Relaxed structures from a DFT study of these cases:
- an O vacancy with added N near the interface of amorphous Al2O3 on amorphous InGaZnO4
- an O vacancy near the interface of amorphous Al2O3 on amorphous InGaZnO4

They can include metastable forms and reference structures, such as a clean host or a free molecule. Learned potentials proposed many of the starting structures, and made any amorphous part.

A periodic cell (Al52Ga20In20NO157Zn20, charge -1), relaxed in r2SCAN:
270
Lattice="11 0 0 0 11 0 0 0 25.6374" pbc="T T T"
Ga 8.325 3.731 0.305
O 7.582 9.446 0.251
O 0.298 9.897 0.268
In 2.621 3.916 0.421
Zn 6.924 0.213 0.656
Zn 3.546 0.523 0.674
O 5.73 7.166 0.662
Ga 5.72 5.274 1.056
O 8.986 5.315 1.095
In 3.603 7.484 1.071
O 1.414 7.696 1.143
In 9.426 9.069 1.057
O 5.857 3.208 1.156
In 10.967 6.125 1.157
O 3.861 5.353 1.285
O 3.086 2.198 1.623
O 9.113 2.659 1.619
Zn 0.02 2.887 1.635
O 3.361 9.793 1.591
O 0.422 0.962 1.748
Zn 1.487 9.611 1.856
O 0.93 4.473 2.194
O 5.844 0.267 2.361
O 9.655 7.525 2.549
O 8.822 10.571 2.49
Ga 5.825 2.103 2.559
O 6.409 5.535 2.863
Zn 8.462 5.79 2.946
Ga 10.389 0.294 3.096
O 4.312 7.679 3.088
Ga 2.853 2.021 3.419
Zn 8.868 2.866 3.511
O 0.419 9.717 3.51
In 4.299 9.869 3.475
O 1.071 6.721 3.735
O 7.176 2.075 3.824
O 4.609 2.668 3.874
Zn 4.999 4.677 3.962
Ga 1.349 4.872 3.969
Ga 10.742 7.974 3.983
O 2.921 0.351 4.128
In 7.394 10.905 4.134
O 9.347 4.542 4.274
Zn 2.892 7.117 4.282
In 6.042 7.303 4.295
O 1.656 2.999 4.373
O 10.122 1.457 4.501
O 6.043 9.368 4.462
O 3.218 5.18 4.558
O 7.927 6.891 5.033
Zn 1.628 10.194 5.033
O 2.981 8.836 5.131
Ga 5.709 2.405 5.498
O 6.168 4.213 5.535
O 8.765 10.063 5.514
Zn 0.113 2.953 5.654
O 10.65 8.116 5.785
O 6.58 0.876 5.942
O 0.848 4.897 5.892
In 8.266 4.98 5.976
O 5.056 6.819 6.132
In 2.788 4.022 6.361
In 9.771 0.547 6.513
O 4.131 2.307 6.58
In 8.667 8.234 6.62
Zn 0.284 6.52 6.737
O 0.834 10.742 6.723
In 3.881 8.29 6.945
O 9.7 2.637 7.027
Zn 2.719 0.923 7.109
O 1.475 2.517 7.175
O 4.133 10.394 7.319
Zn 5.63 5.389 7.386
O 9.406 6.285 7.403
O 1.743 7.672 7.604
In 6.343 10.819 7.678
O 7.407 4.44 7.811
O 7.021 8.805 7.812
Ga 0.8 9.279 7.88
O 3.975 4.498 8.013
O 8.419 0.417 8.166
In 8.064 2.559 8.522
O 6.054 1.88 8.648
Ga 4.388 2.714 8.552
O 10.098 9.033 8.594
In 0.229 3.046 8.798
Zn 8.53 5.513 9.041
O 3.306 1.168 9.121
O 4.179 8.325 9.058
Ga 3.856 10.219 9.227
O 5.896 6.108 9.28
O 1.931 9.757 9.339
O 10.932 1.097 9.497
O 9.425 3.806 9.649
Zn 2.236 7.598 9.576
In 6.286 8.144 9.671
O 5.679 10.395 9.815
O 1.679 3.889 10.004
In 9.332 10.955 10.028
Zn 1.622 0.508 10.114
Ga 9.968 7.903 10.115
O 8.298 7.071 10.226
O 4.519 3.417 10.377
Ga 4.676 5.283 10.367
O 0.466 6.918 10.354
Zn 6.079 1.274 10.562
O 8.033 1.53 10.595
O 3.182 6.414 10.766
Ga 2.864 2.997 11.194
O 9.737 9.367 11.286
In 1.191 5.326 11.586
O 2.154 1.391 11.696
In 9.165 2.863 11.745
O 3.37 9.379 11.819
O 5.415 5.936 12.03
Zn 7.504 6.299 11.98
Ga 4.205 7.519 11.977
O 5.881 8.492 11.967
O 5.199 1.226 12.246
O 10.931 3.7 12.251
O 8.079 4.547 12.384
Zn 4.987 10.332 12.404
O 2.838 4.244 12.516
O 10.101 1.063 12.736
Ga 0.921 1.261 13.049
Ga 9.782 8.947 13.092
O 8.28 7.766 13.21
Ga 2.28 9.145 13.325
O 0.536 8.298 13.389
Zn 4.332 4.899 13.457
O 3.245 7.375 13.508
O 0.588 5.637 13.612
Ga 5.914 2.033 13.702
O 7.772 2.193 13.752
Ga 6.673 8.451 13.789
O 1.513 10.76 13.934
O 5.853 3.836 14.013
Al 0.057 4.022 14.05
Al 7.723 4.08 14.051
O 6.224 10.207 14.08
O 1.008 2.547 14.302
Al 0.644 7.005 14.622
O 9.467 9.947 14.578
In 9.287 1.075 14.782
O 9.418 3.853 14.813
O 7.434 5.605 15.03
O 3.116 9.256 15.097
O 5.724 7.628 15.235
O 4.117 5.72 15.346
Al 3.637 7.532 15.334
O 5.3 1.467 15.397
O 10.193 7.258 15.569
O 1.961 6.804 15.728
Al 1.949 10.443 15.691
Al 6.16 10.941 15.698
O 3.062 3.433 15.826
Al 5.812 5.732 15.857
O 0.653 4.3 16.038
Al 8.64 6.502 16.021
Al 9.813 8.994 16.047
Al 1.392 2.546 16.059
Al 2.43 5.078 16.082
O 7.811 0.313 16.218
O 2.232 1.026 16.304
O 10.525 1.912 16.397
Al 4.576 2.788 16.432
O 8.182 8.255 16.35
O 0.439 9.677 16.384
Al 9.803 3.597 16.642
O 5.734 4.13 16.788
O 5.513 9.745 16.806
Al 6.528 8.249 16.972
O 8.065 2.82 17.196
O 8.915 5.17 17.174
O 3.931 7.672 17.299
O 6.632 6.427 17.392
Al 7.284 4.327 17.622
O 2.703 10.165 17.664
Al 7.87 1.169 17.777
O 2.492 5.237 17.852
Al 4.168 9.317 17.866
O 4.234 1.989 17.951
O 1.506 2.615 18.042
Al 2.591 1.074 18.144
Al 0.926 9.602 18.109
Al 2.713 6.894 18.362
O 10.299 3.537 18.48
O 6.4 0.581 18.58
O 1.35 7.969 18.58
O 10.153 9.143 18.638
O 9.346 0.845 18.677
Al 10.877 1.817 18.655
Al 1.143 4.329 18.657
O 6.796 8.544 18.745
O 0.883 0.244 18.809
O 0.109 5.77 18.915
Al 9.456 5.056 19.239
Al 7.208 6.814 19.172
O 7.496 4.73 19.329
Al 10.674 7.474 19.321
O 8.939 6.837 19.372
Al 5.077 1.53 19.475
O 4.548 9.32 19.632
Al 9.382 10.403 19.738
Al 6.406 10.03 19.834
O 3.256 0.896 19.886
O 3.464 6.726 19.956
O 1.89 4.235 20.35
O 0.431 1.924 20.447
O 6.064 2.746 20.426
O 5.957 6.362 20.351
Al 0.997 0.2 20.699
Al 4.873 7.764 20.747
N 7.894 10.668 20.678
Al 6.195 4.57 20.778
O 5.426 0.335 20.874
O 2.078 9.742 20.852
Al 3.748 10.479 20.942
O 9.789 4.693 20.962
O 0.126 7.456 21.041
Al 2.986 5.45 21.074
O 10.502 10.322 21.066
Al 1.319 2.977 21.479
O 6.255 8.75 21.461
O 4.421 4.517 21.608
Al 6.815 1.403 21.664
Al 0.085 5.759 21.834
Al 1.689 8.159 21.782
O 3.635 8.223 22.013
Al 7.628 9.653 22.142
O 1.859 6.256 22.172
O 8.341 2.314 22.266
O 7.219 4.828 22.3
Al 8.89 4.13 22.396
O 0.996 0.483 22.526
O 2.725 2.419 22.476
O 0.465 3.95 22.648
Al 4.24 3.251 22.842
O 3.844 10.885 22.79
Al 10.624 10.222 22.851
O 9.098 9.054 23
O 7.015 0.059 23.14
O 5.688 2.264 23.075
O 9.834 5.913 23.128
Al 2.467 0.833 23.307
O 0.804 8.861 23.289
O 5.058 6.438 23.613
Al 4.169 7.906 23.638
Al 6.608 5.742 23.697
Al 5.346 10.85 23.744
Al 9.305 7.445 23.766
Al 8.695 1.66 23.879
O 10.017 0.502 24.213
O 9.332 3.518 24.23
O 7.607 7.146 24.2
Al 0.108 3.926 24.335
O 5.359 9.125 24.275
O 4.117 3.431 24.618
O 2.847 8.02 24.774
O 2.145 0.517 24.971
Al 5.753 2.602 24.977
Al 1.068 8.387 25.019
O 6.726 4.591 25.088
O 7.526 1.929 25.209
O 1.025 5.131 25.217
O 10.292 7.651 25.241
Al 6.569 8.204 25.189
O 5.197 0.797 25.26
O 0.613 2.569 25.349
Al 0.444 0.729 25.507

A periodic cell (Al52Ga20In20NO157Zn20, net moment 1 μB), relaxed in r2SCAN:
270
Lattice="11 0 0 0 11 0 0 0 25.6374" pbc="T T T"
O 7.572 9.479 0.227
O 0.274 9.908 0.236
Ga 8.296 3.752 0.322
In 2.564 3.946 0.506
Zn 6.939 0.251 0.681
Zn 3.537 0.539 0.682
O 5.707 7.185 0.68
Ga 5.687 5.296 1.089
O 8.963 5.327 1.106
In 3.572 7.51 1.084
O 1.385 7.714 1.136
In 9.409 9.081 1.057
O 5.838 3.221 1.184
In 10.946 6.136 1.175
O 3.832 5.384 1.321
O 3.069 2.197 1.648
O 9.078 2.659 1.615
Zn 10.984 2.88 1.643
O 3.34 9.807 1.593
O 0.397 0.956 1.74
Zn 1.461 9.637 1.842
O 0.925 4.462 2.185
O 5.822 0.278 2.35
O 9.641 7.537 2.542
O 8.796 10.586 2.474
Ga 5.802 2.108 2.582
O 6.387 5.543 2.877
Zn 8.443 5.806 2.968
Ga 10.369 0.291 3.099
O 4.288 7.691 3.096
Ga 2.839 2.015 3.446
Zn 8.856 2.866 3.52
O 0.403 9.718 3.504
In 4.271 9.87 3.489
O 1.049 6.706 3.713
O 7.163 2.075 3.831
O 4.593 2.669 3.897
Zn 4.984 4.681 3.989
Ga 1.331 4.862 3.981
Ga 10.732 7.972 3.98
In 7.38 10.908 4.139
O 2.901 0.346 4.156
O 9.35 4.543 4.267
Zn 2.87 7.109 4.285
In 6.027 7.311 4.298
O 1.624 2.995 4.369
O 10.103 1.454 4.498
O 6.027 9.375 4.458
O 3.199 5.176 4.573
O 7.923 6.882 5.01
Zn 1.6 10.179 5.049
O 2.956 8.823 5.14
Ga 5.708 2.408 5.515
O 6.168 4.215 5.541
O 8.763 10.054 5.496
Zn 0.118 2.94 5.673
O 10.647 8.112 5.781
O 6.578 0.876 5.948
O 0.842 4.899 5.907
In 8.275 4.976 5.976
O 5.048 6.813 6.127
In 2.784 4.04 6.394
In 9.762 0.536 6.51
O 4.132 2.32 6.594
In 8.659 8.226 6.603
Zn 0.279 6.525 6.75
O 0.819 10.736 6.74
In 3.873 8.283 6.948
O 9.71 2.624 7.034
Zn 2.731 0.919 7.111
O 1.486 2.515 7.187
O 4.135 10.385 7.322
Zn 5.644 5.381 7.373
O 9.394 6.29 7.398
O 1.732 7.67 7.622
In 6.345 10.812 7.681
O 7.421 4.421 7.805
O 7.025 8.798 7.801
Ga 0.8 9.283 7.911
O 3.991 4.503 8.04
O 8.425 0.403 8.166
In 8.076 2.546 8.528
Ga 4.398 2.704 8.561
O 10.107 9.038 8.645
O 6.063 1.871 8.651
In 0.234 3.045 8.807
Zn 8.523 5.512 9.04
O 3.318 1.159 9.119
O 4.188 8.309 9.056
Ga 3.864 10.203 9.234
O 5.93 6.102 9.262
O 1.943 9.754 9.355
O 10.931 1.108 9.536
Zn 2.244 7.582 9.586
O 9.431 3.806 9.657
In 6.304 8.136 9.663
O 5.688 10.379 9.819
O 1.679 3.904 10.009
In 9.345 10.925 10.028
Zn 1.635 0.516 10.104
O 8.312 7.063 10.241
Ga 9.981 7.902 10.166
Ga 4.69 5.275 10.323
O 4.53 3.41 10.386
O 0.481 6.917 10.393
Zn 6.095 1.26 10.559
O 8.048 1.511 10.593
O 3.202 6.391 10.76
Ga 2.869 3.01 11.189
O 9.746 9.364 11.336
In 1.191 5.319 11.613
O 2.171 1.401 11.685
In 9.187 2.842 11.731
O 3.403 9.345 11.796
O 5.44 5.912 12.006
Zn 7.534 6.276 11.981
Ga 4.236 7.493 11.96
O 5.913 8.467 11.961
O 5.211 1.207 12.24
O 10.964 3.651 12.271
O 8.123 4.529 12.399
Zn 5.018 10.309 12.381
O 2.825 4.227 12.544
O 10.102 1.035 12.745
Ga 0.922 1.268 13.012
O 8.321 7.741 13.239
Ga 9.805 8.951 13.151
Ga 2.299 9.102 13.288
Zn 4.355 4.884 13.416
O 0.555 8.274 13.416
O 3.264 7.347 13.49
Ga 5.928 2.023 13.683
O 0.566 5.613 13.65
O 7.783 2.168 13.76
Ga 6.706 8.43 13.772
O 1.554 10.75 13.853
O 5.872 3.83 14.014
Al 0.064 3.984 14.065
Al 7.753 4.046 14.054
O 6.267 10.185 14.06
O 0.973 2.485 14.342
Al 0.651 6.989 14.657
O 9.515 9.922 14.667
In 9.313 1.051 14.784
O 9.438 3.786 14.842
O 7.477 5.572 15.029
O 3.15 9.243 15.075
O 5.739 7.598 15.212
O 4.133 5.692 15.329
Al 3.659 7.51 15.306
O 5.314 1.439 15.372
Al 1.973 10.455 15.578
O 1.992 6.779 15.736
O 10.232 7.241 15.653
Al 6.191 10.923 15.664
O 3.076 3.397 15.818
Al 5.833 5.674 15.808
Al 8.66 6.49 16.033
Al 1.416 2.512 16.078
O 0.674 4.259 16.078
Al 2.462 5.048 16.072
O 7.824 0.316 16.225
Al 9.862 8.973 16.176
O 2.264 0.989 16.299
O 0.548 9.655 16.33
Al 4.599 2.757 16.401
O 8.184 8.229 16.358
O 10.537 1.862 16.485
Al 9.82 3.568 16.663
O 5.751 4.089 16.761
O 5.545 9.744 16.791
Al 6.511 8.196 16.917
O 8.079 2.814 17.241
O 8.934 5.144 17.187
O 3.969 7.662 17.286
O 6.641 6.367 17.362
Al 7.28 4.332 17.615
O 2.78 10.185 17.735
Al 7.894 1.16 17.772
O 2.532 5.205 17.848
O 4.285 1.962 17.932
Al 4.217 9.298 17.854
Al 1.057 9.585 18.032
Al 2.651 1.058 18.136
O 1.544 2.57 18.053
Al 2.748 6.868 18.328
O 10.186 9.069 18.385
O 10.325 3.511 18.495
O 6.453 0.576 18.623
Al 10.885 1.783 18.622
Al 1.158 4.299 18.626
O 1.394 7.954 18.555
O 6.7 8.481 18.703
O 0.851 0.18 18.816
O 9.319 0.81 18.754
O 0.123 5.746 18.86
Al 7.202 6.781 19.139
Al 9.458 5.05 19.195
Al 10.709 7.43 19.228
O 7.475 4.744 19.329
O 8.946 6.848 19.306
Al 5.102 1.551 19.477
O 4.562 9.354 19.649
Al 9.548 10.255 19.573
Al 6.349 10.017 19.723
O 3.324 0.912 19.898
O 3.462 6.741 19.945
O 1.869 4.244 20.338
O 5.95 6.383 20.345
O 0.452 1.91 20.43
O 5.983 2.818 20.465
N 8 10.075 20.459
Al 0.993 0.199 20.702
Al 6.157 4.632 20.795
Al 4.852 7.759 20.756
O 5.561 0.37 20.872
O 9.767 4.723 20.929
O 2.091 9.762 20.851
Al 3.765 10.494 20.949
O 0.114 7.489 20.962
O 10.484 10.33 21.038
Al 2.942 5.476 21.055
Al 1.285 2.999 21.471
O 6.194 8.726 21.537
O 4.369 4.583 21.644
Al 6.583 1.67 21.836
Al 0.044 5.8 21.793
Al 1.668 8.175 21.763
O 3.609 8.218 22.018
O 1.808 6.277 22.148
Al 7.57 9.607 22.177
O 8.26 2.34 22.254
O 7.193 4.86 22.308
Al 8.882 4.203 22.388
O 0.993 0.47 22.521
O 2.681 2.466 22.505
O 0.407 3.965 22.632
Al 10.604 10.231 22.846
O 3.865 10.938 22.763
Al 4.13 3.384 22.929
O 6.962 0.109 23.02
O 9.062 9.086 23.024
O 5.602 2.419 23.137
O 9.782 5.953 23.077
Al 2.459 0.858 23.305
O 0.765 8.851 23.267
O 5.024 6.424 23.639
Al 4.145 7.895 23.645
Al 6.583 5.754 23.722
Al 9.277 7.465 23.776
Al 5.334 10.822 23.763
Al 8.705 1.73 23.878
O 9.998 0.536 24.178
O 9.306 3.55 24.212
O 7.58 7.161 24.212
Al 0.097 3.931 24.333
O 5.348 9.118 24.276
O 4.048 3.479 24.697
O 2.824 8.039 24.771
O 2.14 0.532 24.965
Al 5.707 2.65 25.03
Al 1.041 8.389 25.01
O 6.691 4.601 25.109
O 5.186 0.816 25.239
O 7.499 1.951 25.186
O 0.989 5.147 25.217
O 10.268 7.654 25.238
Al 6.554 8.216 25.218
O 0.576 2.573 25.348
Al 0.432 0.739 25.5

A periodic cell (Al52Ga20In20NO157Zn20, charge +1), relaxed in r2SCAN:
270
Lattice="11 0 0 0 11 0 0 0 25.6374" pbc="T T T"
O 0.244 9.871 0.197
Ga 8.414 3.586 0.349
O 7.525 9.451 0.311
O 5.524 7.187 0.352
In 2.549 3.931 0.466
Zn 3.547 0.547 0.636
Zn 6.808 0.202 0.665
Ga 5.654 5.326 0.978
O 8.871 5.239 1.057
In 3.527 7.512 1.078
O 1.384 7.694 1.119
In 9.391 9.064 1.087
O 5.893 3.293 1.172
In 10.909 6.091 1.189
O 3.805 5.377 1.278
O 3.091 2.204 1.629
O 3.331 9.816 1.565
O 9.198 2.547 1.662
Zn 0.092 2.824 1.717
O 0.471 0.883 1.768
Zn 1.453 9.665 1.823
O 0.922 4.469 2.19
O 5.779 0.312 2.35
O 9.634 7.472 2.532
O 8.806 10.554 2.502
Ga 5.808 2.146 2.553
O 6.352 5.65 2.772
Zn 8.383 5.772 2.921
Ga 10.372 0.269 3.111
O 4.309 7.712 3.056
Ga 2.858 2.024 3.432
Zn 8.89 2.856 3.543
O 0.399 9.685 3.492
In 4.26 9.893 3.467
O 1.069 6.713 3.697
O 7.176 2.088 3.792
O 4.603 2.702 3.87
Zn 4.996 4.72 3.916
Ga 1.351 4.875 3.979
Ga 10.726 7.942 3.971
In 7.376 10.93 4.14
O 2.893 0.36 4.153
O 9.327 4.57 4.229
O 1.626 3.003 4.34
Zn 2.89 7.122 4.263
In 6.025 7.348 4.302
O 10.13 1.45 4.498
O 6.01 9.412 4.454
O 3.217 5.191 4.553
O 7.91 6.912 5.01
Zn 1.594 10.173 5.036
O 2.966 8.834 5.117
Ga 5.723 2.452 5.486
O 6.184 4.26 5.471
O 8.755 10.067 5.495
Zn 0.161 2.936 5.683
O 10.642 8.11 5.768
O 6.603 0.928 5.94
O 0.86 4.912 5.9
In 8.276 5.006 5.951
O 5.046 6.838 6.125
In 2.809 4.073 6.391
In 9.775 0.542 6.496
O 4.155 2.353 6.575
In 8.659 8.239 6.596
Zn 0.284 6.536 6.749
O 0.825 10.744 6.73
In 3.867 8.308 6.936
O 9.74 2.63 7.028
Zn 2.753 0.947 7.095
O 1.514 2.535 7.186
O 4.144 10.414 7.305
Zn 5.655 5.418 7.368
O 9.395 6.303 7.391
O 1.736 7.694 7.619
In 6.354 10.832 7.657
O 7.412 4.43 7.77
O 7.034 8.822 7.804
Ga 0.812 9.306 7.916
O 4.016 4.528 8.032
O 8.435 0.416 8.145
In 8.085 2.555 8.491
Ga 4.422 2.728 8.542
O 6.079 1.877 8.635
O 10.12 9.059 8.659
In 0.246 3.055 8.812
Zn 8.507 5.526 9.021
O 4.193 8.332 9.039
O 3.334 1.189 9.121
Ga 3.874 10.233 9.214
O 5.958 6.118 9.274
O 1.96 9.784 9.353
O 10.94 1.129 9.564
O 9.414 3.811 9.634
Zn 2.274 7.619 9.585
In 6.306 8.159 9.662
O 5.687 10.393 9.821
O 1.728 3.911 9.979
In 9.358 10.911 9.99
Zn 1.649 0.537 10.12
O 8.333 7.068 10.243
Ga 9.999 7.907 10.173
Ga 4.724 5.288 10.342
O 4.577 3.423 10.371
O 0.514 6.941 10.394
Zn 6.104 1.278 10.541
O 8.057 1.487 10.586
O 3.228 6.413 10.762
Ga 2.916 3.012 11.164
O 9.764 9.376 11.343
In 1.27 5.342 11.57
O 2.189 1.428 11.7
In 9.16 2.846 11.694
O 3.404 9.347 11.806
O 5.454 5.917 12.031
Zn 7.542 6.278 11.971
Ga 4.247 7.499 11.986
O 5.921 8.467 11.956
O 10.971 3.662 12.142
O 5.234 1.215 12.231
Zn 5.034 10.314 12.332
O 8.148 4.538 12.43
O 2.873 4.237 12.514
O 10.125 1.124 12.804
Ga 0.948 1.339 13.035
Ga 9.815 8.932 13.148
O 8.32 7.738 13.237
Ga 2.306 9.121 13.293
O 0.58 8.264 13.407
Zn 4.367 4.896 13.456
O 3.274 7.371 13.523
Ga 5.942 2.027 13.678
O 0.639 5.565 13.65
O 7.799 2.194 13.809
Ga 6.706 8.425 13.783
O 1.541 10.786 13.841
Al 0.007 3.972 13.878
O 5.868 3.82 14.024
O 6.222 10.176 14.042
Al 7.746 4.06 14.083
O 1.02 2.612 14.358
Al 0.697 6.963 14.624
O 9.565 9.905 14.671
In 9.291 1.011 14.794
O 9.505 3.881 14.843
O 7.442 5.582 15.057
O 3.132 9.273 15.112
O 5.722 7.645 15.247
Al 3.649 7.541 15.349
O 5.303 1.465 15.375
O 4.145 5.724 15.38
Al 1.951 10.498 15.545
O 10.263 7.199 15.594
Al 6.107 10.91 15.632
O 1.99 6.769 15.758
O 3.088 3.421 15.904
Al 5.834 5.784 15.89
Al 8.694 6.469 15.978
Al 1.435 2.501 16.11
O 7.749 0.271 16.177
Al 2.518 5.084 16.173
O 8.187 8.203 16.249
Al 9.906 8.908 16.161
O 2.367 0.994 16.291
O 0.589 9.679 16.344
O 10.562 1.842 16.438
Al 4.654 2.817 16.406
O 0.744 4.215 16.487
Al 9.856 3.568 16.663
O 5.76 4.173 16.796
O 5.494 9.768 16.826
Al 6.576 8.299 16.94
O 8.049 2.803 17.108
O 8.925 5.144 17.174
O 6.599 6.504 17.439
O 3.909 7.726 17.358
Al 7.316 4.314 17.599
Al 7.773 1.178 17.676
O 2.619 5.231 17.948
Al 4.176 9.356 17.927
O 2.699 10.262 17.931
O 4.411 2.008 17.961
Al 1.056 9.515 18.046
Al 2.848 1.117 18.134
O 10.081 8.843 18.105
O 1.52 2.365 18.161
O 10.261 3.434 18.521
Al 1.13 4.276 18.487
Al 2.82 6.877 18.484
O 9.185 0.826 18.611
O 1.392 7.916 18.645
O 6.481 0.497 18.67
Al 10.807 1.728 18.654
O 6.982 8.673 18.725
O 0.095 5.683 18.86
Al 7.248 6.906 19.136
Al 9.528 10.191 19.112
O 0.304 10.816 19.052
Al 9.437 4.98 19.245
Al 10.675 7.346 19.214
O 7.513 4.646 19.312
O 8.951 6.772 19.355
Al 5.182 1.477 19.54
O 4.611 9.376 19.676
O 3.493 0.805 19.902
Al 6.38 9.978 19.867
O 3.54 6.729 20.101
O 1.834 4.218 20.301
O 6.047 6.396 20.324
O 5.998 2.838 20.442
O 0.385 1.823 20.456
Al 6.232 4.628 20.713
N 8.789 9.875 20.727
Al 0.608 0.11 20.86
O 1.801 9.766 20.858
O 5.883 0.391 20.972
O 9.772 4.675 20.973
O 0.039 7.475 20.964
Al 3.548 10.267 20.956
Al 2.922 5.408 21.082
Al 4.974 7.602 21.106
Al 1.228 2.994 21.42
O 6.394 8.845 21.404
O 9.925 10.625 21.45
O 4.35 4.506 21.679
Al 6.706 1.772 21.755
Al 0.025 5.774 21.81
Al 1.546 8.155 21.773
O 3.563 8.543 21.941
O 1.8 6.309 22.134
Al 7.753 9.616 22.222
O 8.297 2.41 22.264
O 7.169 4.858 22.268
O 2.592 2.365 22.425
Al 8.869 4.224 22.461
O 0.84 0.355 22.627
O 0.46 3.979 22.646
O 3.837 10.983 22.689
Al 4.081 3.213 22.849
O 5.088 6.833 22.927
O 7.244 0.18 23.127
O 5.559 2.205 23.089
O 9.754 5.923 23.093
Al 10.497 10.181 23.176
Al 2.38 0.792 23.273
O 0.699 8.776 23.308
O 9.039 9.038 23.308
Al 5.407 0.102 23.598
Al 6.421 5.834 23.555
Al 4.124 8.194 23.582
Al 8.555 1.553 23.833
Al 9.222 7.364 23.882
O 5.419 9.317 24.141
O 9.324 3.554 24.238
O 7.488 7.133 24.181
Al 0.099 3.902 24.342
O 9.932 0.538 24.352
O 3.97 3.385 24.608
O 2.837 8.069 24.727
O 2.12 0.496 24.95
O 6.335 4.654 24.891
Al 5.691 2.762 25.021
Al 1.031 8.329 25.034
Al 6.525 8.307 25.123
O 5.207 0.873 25.227
O 7.474 2.05 25.189
O 0.969 5.149 25.214
O 10.232 7.577 25.316
O 0.62 2.569 25.382
Al 0.43 0.74 25.543
